Relaxed structures: MgSc3N

One point defect at a time was put into MgSc3N: N vacancy; Mg vacancy. The perfect cell has 35 atoms. Its lattice was held, and the atoms relaxed.

MgSc3N (Pm-3m), relaxed in r2SCAN:
{"group": "Pm-3m", "cell": {"a": 4.512}, "sites": [["Mg", "1a", 0, 0, 0], ["N", "1b", 0.5, 0.5, 0.5], ["Sc", "3c", 0, 0.5, 0.5]]}

MgSc3N (Pm-3m), relaxed in PBEsol:
{"group": "Pm-3m", "cell": {"a": 4.475}, "sites": [["Mg", "1a", 0, 0, 0], ["N", "1b", 0.5, 0.5, 0.5], ["Sc", "3c", 0, 0.5, 0.5]]}

A neutral N vacancy in MgSc3N (Pm-3m), 35-atom cell, relaxed in r2SCAN:
{"group": "R-3", "cell": {"a": 16.883, "c": 7.816}, "sites": [["Mg", "3a", 0, 0, 0], ["Mg", "18f", 0.0474, 0.237, 0.6657], ["N", "18f", 0.0478, 0.2388, 0.1653], ["Sc", "9e", 0, 0.5, 0], ["Sc", "18f", 0.0232, 0.6194, 0.3346], ["Sc", "18f", 0.0247, 0.1236, 0.3265], ["Sc", "18f", 0.072, 0.8563, 0]]}

A neutral N vacancy in MgSc3N (Pm-3m), 35-atom cell, relaxed in PBEsol:
{"group": "R-3", "cell": {"a": 16.742, "c": 7.75}, "sites": [["Mg", "3a", 0, 0, 0], ["Mg", "18f", 0.0474, 0.2372, 0.6658], ["N", "18f", 0.0478, 0.2387, 0.1654], ["Sc", "9e", 0, 0.5, 0], ["Sc", "18f", 0.0232, 0.6193, 0.3344], ["Sc", "18f", 0.0247, 0.1236, 0.3267], ["Sc", "18f", 0.072, 0.8563, 0.0001]]}

A neutral Mg vacancy in MgSc3N (Pm-3m), 35-atom cell, relaxed in r2SCAN:
{"group": "R-3", "cell": {"a": 16.883, "c": 7.816}, "sites": [["Mg", "18f", 0.0475, 0.2375, 0.6678], ["N", "3b", 0, 0, 0.5], ["N", "18f", 0.0472, 0.2364, 0.1661], ["Sc", "9e", 0, 0.5, 0], ["Sc", "18f", 0.024, 0.6191, 0.3324], ["Sc", "18f", 0.024, 0.1198, 0.3358], ["Sc", "18f", 0.0721, 0.8563, 0.9996]]}

A neutral Mg vacancy in MgSc3N (Pm-3m), 35-atom cell, relaxed in PBEsol:
{"group": "R-3", "cell": {"a": 16.742, "c": 7.75}, "sites": [["Mg", "18f", 0.0476, 0.2376, 0.6674], ["N", "3b", 0, 0, 0.5], ["N", "18f", 0.0472, 0.2365, 0.166], ["Sc", "9e", 0, 0.5, 0], ["Sc", "18f", 0.0238, 0.6189, 0.333], ["Sc", "18f", 0.024, 0.1196, 0.3354], ["Sc", "18f", 0.0718, 0.8566, 0.9998]]}
